Relaxed structures from a DFT study of interstitial H in amorphous Ga-Zn oxide (Ga:Zn = 1:1)

They can include metastable forms and reference structures, such as a clean host or a free molecule. Learned potentials proposed many of the starting structures, and made any amorphous part.

A periodic cell (Ga36HO90Zn36, charge +1), relaxed in r2SCAN:
163
Lattice="12.6973 0 0 0 12.6973 0 0 0 12.6973" pbc="T T T"
O 8.056 1.021 0.021
Zn 7.051 7.347 0.075
O 5.466 1.013 0.222
O 0.456 7.234 0.198
Zn 6.712 2.501 0.42
Zn 3.68 1.08 0.786
Ga 0.593 5.508 0.918
O 7.229 11.328 1.015
O 3.014 11.944 0.979
Zn 12.01 8.746 1.17
O 10.326 12.407 1.334
O 7.884 8.488 1.431
Zn 10.075 4.582 1.519
O 5.857 6.234 1.462
Ga 8.476 12.684 1.477
Ga 11.301 1.411 1.564
Zn 1.255 11.677 1.641
O 3.079 8.123 1.767
O 0.424 1.501 1.95
O 7.069 3.378 2.101
O 1.889 4.759 2.069
O 11.831 5.334 2.059
Ga 6.906 9.847 2.137
O 0.554 9.927 2.086
Zn 1.773 2.861 2.165
O 10.313 2.808 2.321
O 8.697 5.761 2.266
Ga 6.94 5.159 2.504
O 10.774 7.969 2.501
O 3.353 1.846 2.566
Zn 4.673 7.352 2.568
Ga 8.994 7.558 2.551
Ga 1.777 8.801 2.824
O 7.881 0.738 3.025
O 5.513 9.07 3.045
Ga 11.777 6.654 3.319
O 0.865 7.241 3.339
O 7.858 10.583 3.542
Ga 7.361 2.414 3.621
Ga 2.037 5.783 3.586
O 1.819 12.306 3.747
O 11.185 0.794 3.804
Ga 3.415 0.67 3.932
Zn 0.395 0.979 3.873
O 4.781 11.899 3.884
Zn 6.832 12.179 3.974
Ga 10.357 2.455 4.128
O 3.688 6.375 4.066
O 6.408 5.229 4.249
Zn 4.353 9.874 4.293
O 8.478 7.826 4.375
O 2.435 9.599 4.372
O 5.982 2.255 4.814
O 8.718 2.955 4.762
H 4.81 11.974 4.862
Zn 10.648 11.95 4.86
O 1.15 5.124 5.036
O 11.299 6.4 5.043
Ga 8.29 9.595 4.983
Ga 1.428 10.986 4.991
O 1.476 2.043 5.061
O 12.365 10.971 5.296
O 11.492 3.254 5.421
Zn 7.234 6.486 5.399
O 9.953 10.188 5.417
Zn 5.589 3.994 5.51
O 3.846 0.712 5.738
Ga 0.639 3.529 5.708
Zn 9.875 7.402 5.841
O 6.8 12.002 5.844
Ga 3.88 6.444 5.903
O 9.715 0.46 6.102
Zn 0.389 6.679 6.122
O 5.529 7.268 6.213
Zn 5.674 0.931 6.279
O 4.498 9.975 6.307
Zn 10.568 4.841 6.426
O 8.82 5.894 6.443
Ga 11.474 9.748 6.464
Zn 8.052 2.885 6.631
O 2.344 7.108 6.624
Zn 2.2 1.116 6.651
O 7.568 9.146 6.662
Zn 10.95 1.709 6.843
O 4.153 4.755 6.754
O 1.841 11.639 6.808
Ga 8.197 12.546 6.896
O 12.63 8.413 6.988
Ga 5.776 8.882 7.07
O 6.731 4.179 7.242
O 12.612 1.017 7.51
O 7.177 1.32 7.534
O 9.834 3.206 7.463
O 0.99 3.656 7.515
O 10.121 8.419 7.523
Ga 3.365 10.744 7.54
O 11.769 5.924 7.661
O 11.395 10.981 7.847
Ga 0.226 11.949 7.861
Zn 8.065 5.584 8.138
Ga 8.761 9.543 8.095
Ga 5.372 4.987 8.23
O 8.477 11.349 8.219
Zn 2.849 3.63 8.26
Ga 2.339 7.717 8.329
O 2.612 1.617 8.49
Ga 11.636 7.654 8.527
O 2.517 9.514 8.592
O 4.395 11.822 8.612
Zn 0.49 2.238 8.916
Zn 0.17 4.986 8.913
O 6.451 6.325 8.875
O 5.857 9.131 8.923
O 3.854 6.934 9.116
Ga 9.744 3.27 9.285
Ga 3.703 0.559 9.544
Zn 7.035 1.223 9.492
O 4.33 4.16 9.51
O 1.11 6.848 9.457
O 8.879 4.826 9.681
O 0.494 11.678 9.697
O 11.533 3.472 9.829
Ga 5.469 7.541 9.846
O 12.289 9.005 9.841
Zn 11.197 10.608 9.76
Zn 5.608 10.826 9.843
O 8.846 1.82 9.905
O 1.705 4.225 9.931
O 9.203 9.558 9.906
O 5.184 1.554 10.01
Zn 1.34 9.883 10.099
Zn 8.662 11.435 10.188
Zn 2.811 5.81 10.338
O 10.959 6.883 10.272
O 6.97 12.162 10.523
O 0.697 1.794 10.811
Ga 4.768 3.047 10.991
Ga 9.642 5.779 11.033
O 10.353 11.966 10.999
O 2.794 12.451 10.973
Zn 12.683 7.455 11.055
Ga 0.95 0.033 11.164
Ga 1.736 3.209 11.447
Zn 9.808 8.537 11.417
Zn 9.559 1.121 11.516
O 5.53 7.357 11.627
Ga 11.577 3.374 11.701
O 2.352 9.533 11.7
O 5.12 10.851 11.758
O 8.711 7.064 11.885
O 3.29 2.617 12.093
O 5.894 3.961 12.062
O 3.005 5.98 12.212
Ga 3.354 11.008 12.15
O 10.283 4.566 12.259
Ga 6.308 12.237 12.3
O 11.09 1.802 12.448
O 0.442 4.041 12.476
Zn 4.886 5.604 12.513
Zn 2.594 7.832 12.629
O 10.911 9.614 12.565
Ga 11.101 11.424 12.62
O 0.171 11.973 12.638

A periodic cell (Ga36HO90Zn36, charge +1), relaxed in HSE06:
163
Lattice="12.6973 0 0 0 12.6973 0 0 0 12.6973" pbc="T T T"
O 8.052 1.014 0.023
Zn 7.065 7.349 0.072
O 5.471 1.002 0.224
O 0.452 7.226 0.195
Zn 6.704 2.499 0.425
Zn 3.688 1.074 0.789
Ga 0.587 5.507 0.921
O 7.23 11.324 1.02
O 3.01 11.94 0.965
Zn 11.997 8.744 1.173
O 10.322 12.423 1.327
O 7.883 8.487 1.444
Zn 10.075 4.587 1.522
O 5.861 6.234 1.463
Ga 8.472 12.685 1.476
Ga 11.3 1.427 1.561
Zn 1.261 11.639 1.618
O 3.065 8.115 1.783
O 0.41 1.541 1.958
O 7.065 3.378 2.108
O 1.88 4.773 2.075
O 11.83 5.342 2.061
Ga 6.906 9.843 2.14
O 0.555 9.908 2.091
Zn 1.785 2.873 2.172
O 10.314 2.813 2.328
O 8.691 5.765 2.263
Ga 6.939 5.158 2.5
O 10.77 7.959 2.506
O 3.351 1.841 2.567
Zn 4.671 7.352 2.569
Ga 8.992 7.555 2.556
Ga 1.771 8.791 2.842
O 7.866 0.735 3.017
O 5.499 9.083 3.029
Ga 11.777 6.653 3.324
O 0.861 7.239 3.362
Ga 7.365 2.411 3.62
Ga 2.033 5.783 3.596
O 7.846 10.57 3.553
O 1.817 12.307 3.75
O 11.184 0.796 3.809
Ga 3.406 0.668 3.929
Zn 0.396 0.983 3.861
O 4.777 11.906 3.888
Zn 6.829 12.171 3.972
Ga 10.362 2.453 4.129
O 3.683 6.37 4.073
O 6.412 5.241 4.242
Zn 4.352 9.89 4.292
O 8.482 7.826 4.378
O 2.432 9.611 4.371
O 5.992 2.267 4.814
O 8.722 2.937 4.76
Zn 10.655 11.949 4.868
H 4.799 11.998 4.861
O 1.146 5.112 5.035
O 11.297 6.396 5.041
Ga 8.303 9.589 4.984
Ga 1.429 10.993 4.993
O 1.465 2.042 5.068
O 12.37 10.964 5.293
O 11.49 3.248 5.427
Zn 7.237 6.489 5.399
O 9.966 10.173 5.414
Zn 5.59 4.007 5.498
O 3.85 0.716 5.725
Ga 0.634 3.524 5.714
Zn 9.877 7.392 5.848
O 6.802 12.018 5.842
Ga 3.884 6.451 5.905
O 9.716 0.452 6.107
Zn 0.387 6.676 6.121
O 5.529 7.281 6.209
Zn 5.683 0.94 6.267
O 4.502 9.978 6.313
Zn 10.565 4.839 6.433
O 8.817 5.894 6.451
Ga 11.486 9.749 6.463
Zn 2.209 1.111 6.645
Zn 8.055 2.882 6.631
O 2.348 7.103 6.626
O 4.16 4.764 6.746
O 7.572 9.16 6.662
Zn 10.944 1.706 6.845
O 1.841 11.637 6.81
Ga 8.194 12.551 6.895
O 12.625 8.409 6.986
Ga 5.782 8.887 7.069
O 6.729 4.174 7.237
O 12.602 1.011 7.526
O 7.183 1.318 7.539
O 9.833 3.204 7.475
O 0.989 3.653 7.517
O 10.127 8.422 7.521
Ga 3.363 10.735 7.542
O 11.77 5.929 7.661
O 11.41 10.976 7.844
Ga 0.231 11.951 7.867
Zn 8.055 5.573 8.144
Ga 8.78 9.554 8.082
Ga 5.37 4.976 8.22
O 8.491 11.353 8.208
Zn 2.847 3.621 8.269
Ga 2.338 7.71 8.328
O 2.618 1.609 8.485
Ga 11.639 7.657 8.523
O 2.505 9.505 8.578
O 4.378 11.809 8.623
Zn 0.497 2.233 8.917
Zn 0.168 4.981 8.909
O 6.436 6.319 8.859
O 5.848 9.124 8.919
O 3.847 6.939 9.123
Ga 9.744 3.274 9.293
Ga 3.701 0.555 9.545
Zn 7.035 1.224 9.497
O 4.337 4.15 9.499
O 1.111 6.842 9.454
O 8.889 4.832 9.685
O 0.494 11.675 9.699
O 11.53 3.476 9.837
Ga 5.466 7.533 9.836
O 12.291 8.999 9.841
Zn 11.205 10.609 9.756
Zn 5.607 10.822 9.845
O 8.843 1.837 9.922
O 1.71 4.217 9.931
O 9.21 9.566 9.891
O 5.176 1.55 10.012
Zn 1.344 9.878 10.094
Zn 8.666 11.437 10.175
Zn 2.802 5.812 10.339
O 10.959 6.885 10.267
O 6.974 12.155 10.527
O 0.7 1.787 10.811
Ga 4.758 3.043 10.986
Ga 9.646 5.787 11.033
Zn 12.681 7.442 11.048
O 10.35 11.966 11.003
O 2.788 12.447 10.967
Ga 0.949 0.03 11.163
Ga 1.729 3.204 11.444
Zn 9.813 8.546 11.402
Zn 9.559 1.124 11.525
O 5.556 7.35 11.611
Ga 11.576 3.388 11.704
O 2.358 9.536 11.698
O 5.121 10.855 11.759
O 8.726 7.072 11.883
O 3.283 2.614 12.084
O 5.884 3.949 12.055
Ga 3.359 11.009 12.14
O 3.02 5.993 12.204
O 10.288 4.58 12.259
Ga 6.314 12.232 12.301
O 11.087 1.822 12.451
O 0.444 4.052 12.466
Zn 4.898 5.611 12.507
Zn 2.59 7.835 12.645
O 10.908 9.624 12.568
Ga 11.096 11.431 12.622
O 0.163 11.981 12.637

A periodic cell (Ga36HO90Zn36, charge +1), relaxed in r2SCAN:
163
Lattice="12.6973 0 0 0 12.6973 0 0 0 12.6973" pbc="T T T"
Zn 7.071 7.241 0.058
O 0.431 7.226 0.231
O 5.455 0.976 0.3
Zn 6.686 2.545 0.361
O 7.428 11.337 0.815
Ga 0.591 5.492 0.957
Zn 11.973 8.713 1.165
O 8.044 8.484 1.268
O 3.155 11.488 1.271
O 10.368 12.49 1.338
Ga 8.526 0.044 1.428
Zn 4.142 0.509 1.505
O 5.865 6.281 1.471
Ga 11.315 1.51 1.604
Zn 10.058 4.628 1.552
Zn 1.206 11.527 1.614
O 3.029 8.164 1.791
Ga 7.062 9.878 1.928
O 0.425 1.719 1.98
O 7.124 3.444 2.024
Zn 1.98 2.852 2.067
O 1.934 4.767 2.072
O 11.837 5.346 2.101
O 0.498 9.833 2.126
O 8.698 5.836 2.289
O 10.245 2.849 2.376
Ga 6.953 5.208 2.515
Zn 4.682 7.48 2.537
O 10.782 7.98 2.527
Ga 8.995 7.634 2.615
O 5.461 9.307 2.557
O 3.245 1.608 2.846
Ga 1.747 8.774 2.913
O 7.921 0.727 2.998
Zn 4.091 10.577 2.959
O 5.017 12.318 3.317
H 2.318 0.219 3.368
Ga 11.77 6.668 3.354
O 7.987 10.544 3.37
Ga 7.398 2.413 3.493
O 0.878 7.228 3.477
Ga 2.063 5.751 3.622
O 1.555 12.309 3.562
O 11.219 0.824 3.769
Zn 0.404 1.228 3.894
Zn 6.846 12.06 3.867
O 3.72 6.403 4.002
Ga 4.429 1.176 4.224
Ga 10.306 2.421 4.179
O 2.635 9.855 4.168
O 6.469 5.277 4.266
O 8.43 7.97 4.392
O 5.816 2.36 4.468
O 8.622 2.848 4.796
Zn 10.782 11.925 4.805
Ga 1.515 11.038 4.992
O 1.167 5.07 5.063
O 11.238 6.431 5.052
Ga 8.238 9.808 5.053
O 1.497 2.003 5.243
O 12.452 10.911 5.291
O 11.477 3.24 5.442
Zn 7.22 6.634 5.376
O 9.997 10.211 5.447
Zn 5.672 4.014 5.491
O 7.229 11.513 5.695
Ga 0.637 3.51 5.813
Ga 3.937 6.519 5.835
O 4.1 0.596 5.913
Zn 9.817 7.465 5.862
O 9.818 0.456 6.045
Zn 0.394 6.65 6.094
O 5.523 7.429 6.133
Zn 10.511 4.857 6.394
O 8.775 5.912 6.416
O 2.39 7.191 6.529
Ga 11.515 9.733 6.49
O 4.233 4.83 6.625
O 4.76 10.353 6.557
Zn 2.408 1.091 6.691
Zn 7.951 2.616 6.657
Zn 5.577 12.303 6.685
O 7.662 9.018 6.755
O 1.887 11.675 6.816
Zn 10.956 1.743 6.878
Ga 8.404 12.392 6.853
O 12.691 8.397 6.99
Ga 5.835 8.958 7.093
O 6.707 3.968 7.275
O 7.095 0.931 7.41
O 9.728 3.169 7.435
O 12.53 0.996 7.618
O 0.935 3.626 7.617
O 11.811 5.868 7.561
O 10.199 8.385 7.594
Ga 3.352 10.757 7.644
O 11.482 10.934 7.898
Ga 0.266 11.963 7.92
Zn 8.019 5.478 8.078
Ga 5.32 4.877 8.167
Ga 8.798 9.425 8.206
O 8.618 11.259 8.232
Ga 2.344 7.715 8.259
Zn 2.703 3.549 8.445
Ga 11.756 7.583 8.512
O 2.595 1.529 8.589
O 2.498 9.508 8.616
O 4.427 11.866 8.709
O 6.388 6.235 8.772
Zn 0.375 2.211 8.989
Zn 12.694 4.991 9.027
O 5.903 9.076 8.976
O 3.814 6.935 9.121
Ga 9.673 3.247 9.26
Zn 6.979 1.168 9.376
O 1.08 6.912 9.37
O 4.262 4.117 9.465
Ga 3.723 0.571 9.703
O 8.85 4.817 9.667
O 0.605 11.664 9.737
O 8.788 1.767 9.835
Ga 5.471 7.448 9.808
Zn 11.159 10.53 9.788
O 11.453 3.389 9.854
O 12.239 8.946 9.927
Zn 5.637 10.737 9.906
O 1.598 4.301 10.005
O 9.212 9.552 10.031
O 5.212 1.569 10.115
O 11.226 6.483 10.142
Zn 1.299 9.817 10.129
Zn 8.711 11.483 10.175
Zn 2.724 5.877 10.342
O 6.98 12.143 10.461
O 0.717 1.789 10.857
Ga 4.709 3.097 11.021
Ga 9.698 5.806 10.956
O 10.405 12.008 10.994
Zn 12.652 7.396 11.09
Ga 1.008 0.039 11.196
O 2.856 12.454 11.176
Zn 9.557 1.168 11.473
Ga 1.701 3.246 11.496
O 5.56 7.288 11.591
Ga 11.51 3.428 11.733
O 8.692 7.083 11.721
O 2.349 9.524 11.718
Zn 9.502 8.752 11.785
O 5.178 10.863 11.806
O 5.888 4.008 12.042
O 3.274 2.78 12.141
O 2.967 6.014 12.219
Ga 3.415 10.925 12.205
Ga 6.387 12.301 12.241
O 10.221 4.619 12.281
O 11.049 1.848 12.475
O 0.379 4.07 12.494
Zn 4.839 5.62 12.53
Ga 11.123 11.509 12.639
O 8.034 1.08 12.668
Zn 2.533 7.836 12.671
O 10.868 9.705 12.651
O 0.221 11.991 12.683

A periodic cell (Ga36HO90Zn36, charge +1), relaxed in HSE06:
163
Lattice="12.6973 0 0 0 12.6973 0 0 0 12.6973" pbc="T T T"
Zn 7.095 7.24 0.054
O 0.429 7.216 0.229
O 5.457 0.961 0.308
Zn 6.673 2.539 0.365
O 7.423 11.333 0.825
Ga 0.582 5.489 0.962
Zn 11.964 8.714 1.175
O 8.038 8.479 1.288
O 3.152 11.483 1.265
O 10.363 12.5 1.333
Ga 8.521 0.04 1.427
Zn 4.147 0.496 1.517
O 5.87 6.279 1.468
Ga 11.311 1.518 1.607
Zn 10.057 4.632 1.552
Zn 1.208 11.506 1.61
O 3.024 8.168 1.804
Ga 7.061 9.872 1.935
O 0.414 1.743 1.99
O 7.118 3.443 2.028
Zn 1.983 2.854 2.077
O 1.922 4.771 2.078
O 11.834 5.352 2.103
O 0.5 9.821 2.134
O 8.694 5.837 2.291
O 10.247 2.854 2.381
Ga 6.953 5.207 2.511
Zn 4.682 7.477 2.532
O 10.779 7.969 2.534
Ga 8.994 7.63 2.622
O 5.46 9.307 2.555
O 3.245 1.605 2.851
Ga 1.744 8.767 2.927
O 7.909 0.725 2.988
Zn 4.091 10.571 2.963
O 5.013 12.316 3.327
H 2.314 0.217 3.369
Ga 11.771 6.666 3.359
O 7.976 10.536 3.38
Ga 7.394 2.409 3.49
O 0.876 7.224 3.487
Ga 2.06 5.748 3.628
O 1.555 12.311 3.562
O 11.213 0.828 3.772
Zn 0.4 1.224 3.889
Zn 6.848 12.058 3.866
O 3.712 6.402 4.004
Ga 4.429 1.176 4.223
Ga 10.304 2.421 4.178
O 2.624 9.862 4.17
O 6.472 5.286 4.258
O 8.435 7.971 4.396
O 5.811 2.361 4.456
O 8.619 2.831 4.791
Zn 10.782 11.924 4.81
Ga 1.511 11.044 4.991
O 1.165 5.059 5.062
O 11.238 6.428 5.051
Ga 8.245 9.807 5.056
O 1.479 2.001 5.252
O 12.453 10.91 5.286
O 11.47 3.236 5.445
Zn 7.223 6.637 5.375
Zn 5.67 4.02 5.474
O 10.002 10.202 5.45
O 7.229 11.518 5.696
Ga 0.629 3.508 5.819
Ga 3.942 6.53 5.83
O 4.105 0.606 5.91
Zn 9.819 7.459 5.866
O 9.814 0.453 6.045
Zn 0.395 6.649 6.095
O 5.522 7.446 6.126
Zn 10.51 4.86 6.399
O 8.773 5.915 6.426
O 2.397 7.189 6.533
Ga 11.526 9.737 6.489
O 4.243 4.844 6.607
O 4.76 10.358 6.57
Zn 2.412 1.091 6.686
Zn 7.954 2.616 6.66
Zn 5.576 12.307 6.683
O 7.664 9.034 6.758
O 1.884 11.675 6.814
Ga 8.401 12.394 6.848
Zn 10.95 1.739 6.874
O 12.689 8.397 6.985
Ga 5.84 8.965 7.094
O 6.702 3.964 7.263
O 7.1 0.926 7.417
O 9.727 3.166 7.447
O 12.514 0.992 7.636
O 0.926 3.622 7.62
O 11.814 5.876 7.56
O 10.209 8.389 7.591
Ga 3.349 10.759 7.645
O 11.502 10.93 7.895
Ga 0.273 11.97 7.928
Ga 5.316 4.87 8.149
Zn 8.01 5.467 8.083
Ga 8.819 9.438 8.188
O 8.643 11.266 8.222
Ga 2.349 7.714 8.257
Zn 2.693 3.536 8.456
Ga 11.765 7.588 8.508
O 2.598 1.523 8.586
O 2.489 9.508 8.601
O 4.412 11.86 8.719
O 6.376 6.231 8.751
Zn 0.358 2.216 8.995
Zn 12.689 4.997 9.027
O 5.893 9.073 8.972
O 3.812 6.944 9.126
Ga 9.671 3.247 9.268
Zn 6.98 1.165 9.384
O 4.267 4.112 9.445
O 1.085 6.917 9.367
Ga 3.719 0.57 9.704
O 8.86 4.822 9.669
O 0.604 11.665 9.742
Ga 5.474 7.442 9.796
Zn 11.169 10.535 9.783
O 8.784 1.779 9.853
O 11.447 3.388 9.863
O 12.24 8.942 9.928
Zn 5.629 10.734 9.91
O 1.599 4.303 10.002
O 9.214 9.56 10.012
O 5.205 1.569 10.109
O 11.232 6.479 10.135
Zn 1.304 9.815 10.124
Zn 8.711 11.485 10.162
Zn 2.722 5.882 10.341
O 6.98 12.135 10.469
O 0.719 1.787 10.859
Ga 4.707 3.1 11.003
Ga 9.709 5.804 10.957
O 10.399 12.003 11.002
Zn 12.655 7.387 11.084
Ga 1.007 0.039 11.199
O 2.85 12.453 11.172
Zn 9.555 1.167 11.486
Ga 1.697 3.246 11.486
O 5.6 7.276 11.571
Ga 11.514 3.43 11.738
O 8.732 7.086 11.739
O 2.352 9.527 11.716
Zn 9.523 8.762 11.752
O 5.171 10.865 11.806
O 5.885 3.996 12.029
O 3.272 2.786 12.114
O 2.99 6.032 12.207
Ga 3.413 10.929 12.201
Ga 6.388 12.292 12.245
O 10.229 4.619 12.28
O 11.048 1.857 12.481
O 0.384 4.077 12.486
Zn 4.859 5.627 12.518
Ga 11.123 11.514 12.643
O 8.029 1.069 12.671
Zn 2.529 7.84 12.687
O 10.872 9.713 12.656
O 0.218 11.997 12.686

A periodic cell (Ga36HO90Zn36, charge -1), relaxed in r2SCAN:
163
Lattice="12.6973 0 0 0 12.6973 0 0 0 12.6973" pbc="T T T"
O 8.097 1.096 0.071
Zn 7.063 7.261 0.121
O 5.476 1.046 0.184
O 0.439 7.232 0.239
Zn 6.744 2.524 0.448
Zn 3.715 1.094 0.838
O 7.332 11.324 0.848
O 2.985 11.985 0.938
Ga 0.596 5.506 0.973
Zn 12.041 8.771 1.222
O 7.984 8.507 1.333
O 10.353 12.457 1.368
O 5.876 6.208 1.5
Ga 8.492 12.677 1.491
Ga 11.324 1.453 1.61
Zn 10.077 4.633 1.579
Zn 1.279 11.695 1.708
O 2.963 7.899 1.824
O 0.445 1.552 1.996
Ga 6.946 9.875 2.025
O 1.888 4.762 2.129
O 11.838 5.375 2.121
O 0.624 9.914 2.101
O 7.057 3.379 2.158
Zn 1.853 2.853 2.298
O 8.687 5.815 2.307
O 10.339 2.851 2.368
O 10.771 7.997 2.513
O 3.386 1.779 2.636
Ga 6.952 5.158 2.583
Zn 4.682 7.393 2.56
Ga 8.977 7.634 2.631
O 5.393 9.181 2.659
Ga 1.833 8.809 2.905
O 7.904 0.729 3.04
O 7.987 10.632 3.346
Ga 11.762 6.706 3.376
O 0.848 7.296 3.482
O 4.896 11.874 3.533
Ga 2.046 5.837 3.618
Ga 7.377 2.378 3.654
O 11.215 0.791 3.824
O 1.813 12.277 3.754
Ga 3.592 0.417 3.863
Zn 0.441 0.983 3.913
Zn 6.75 12.112 3.855
O 3.72 6.368 4.1
Ga 10.377 2.442 4.169
O 6.428 5.202 4.33
Zn 4.606 10.069 4.292
O 8.408 7.914 4.399
O 2.569 9.66 4.369
O 8.733 2.94 4.788
Zn 10.613 11.897 4.825
O 6.06 2.19 4.915
H 6.301 9.419 4.928
O 1.133 5.14 5.049
Ga 7.951 9.776 5.043
Ga 1.423 10.943 5.004
O 1.451 2.073 5.129
O 11.209 6.481 5.074
O 12.33 10.869 5.229
Zn 7.21 6.572 5.409
O 11.481 3.288 5.455
O 9.793 10.202 5.493
Zn 5.63 3.937 5.59
O 3.885 0.542 5.704
O 7.089 11.764 5.746
Ga 0.625 3.562 5.766
Ga 3.895 6.424 5.939
Zn 9.762 7.535 5.863
O 9.806 0.463 6.123
Zn 0.381 6.71 6.116
Zn 5.73 0.615 6.153
O 5.529 7.193 6.344
Zn 10.53 4.907 6.408
O 4.465 9.952 6.388
O 8.796 5.939 6.467
Ga 11.398 9.752 6.477
Zn 2.307 1.115 6.599
Zn 8.017 2.779 6.641
O 2.358 7.103 6.641
O 4.154 4.717 6.794
O 1.795 11.635 6.826
Zn 10.967 1.76 6.884
O 7.641 8.97 6.885
Ga 8.338 12.441 6.9
O 12.639 8.451 6.984
Ga 5.805 8.887 7.061
O 6.734 4.091 7.344
O 7.183 1.147 7.469
O 9.792 3.222 7.474
O 12.575 1.022 7.596
O 0.965 3.686 7.568
O 11.825 5.915 7.601
O 10.171 8.413 7.631
Ga 3.337 10.751 7.559
O 11.409 10.969 7.878
Ga 0.22 11.96 7.913
Zn 8.049 5.566 8.145
Ga 8.768 9.467 8.249
Zn 2.817 3.66 8.276
Ga 5.365 4.96 8.278
Ga 2.373 7.735 8.336
O 8.559 11.304 8.285
O 2.625 1.628 8.457
Ga 11.711 7.629 8.519
O 2.492 9.531 8.638
O 4.398 11.838 8.606
Zn 0.51 2.256 8.941
Zn 0.056 5.016 9.023
O 6.454 6.259 8.971
O 5.818 9.117 8.964
O 3.862 6.927 9.141
Ga 9.713 3.275 9.294
Zn 7.016 1.199 9.422
Ga 3.709 0.578 9.524
O 1.136 6.893 9.461
O 4.29 4.161 9.558
O 8.875 4.837 9.713
Zn 11.162 10.569 9.791
Zn 5.59 10.816 9.838
O 0.47 11.655 9.751
O 8.815 1.816 9.905
O 11.496 3.438 9.872
Ga 5.476 7.527 9.874
O 12.239 8.962 9.914
O 5.186 1.575 9.998
O 1.652 4.241 9.975
O 9.204 9.568 10.071
Zn 1.298 9.845 10.134
O 11.204 6.546 10.174
Zn 8.673 11.485 10.232
Zn 2.79 5.812 10.341
O 6.955 12.177 10.502
O 0.727 1.792 10.83
O 2.802 12.446 10.94
Ga 4.764 3.037 11.025
Ga 9.716 5.82 11.005
O 10.368 12.004 11.031
Zn 12.673 7.419 11.095
Ga 0.968 0.034 11.186
Zn 9.561 1.169 11.534
Ga 1.724 3.224 11.49
Ga 11.546 3.42 11.744
O 5.543 7.333 11.663
O 2.346 9.526 11.734
O 8.707 7.079 11.805
Zn 9.531 8.744 11.802
O 5.109 10.866 11.751
O 3.284 2.629 12.127
O 5.886 3.963 12.093
Ga 3.346 11.018 12.144
O 2.992 5.97 12.22
O 10.264 4.618 12.309
Ga 6.297 12.255 12.272
O 11.098 1.834 12.484
O 0.424 4.062 12.51
Zn 4.868 5.601 12.542
Zn 2.561 7.822 12.655
O 10.895 9.689 12.678
Ga 11.124 11.498 12.656
O 0.198 11.996 12.679
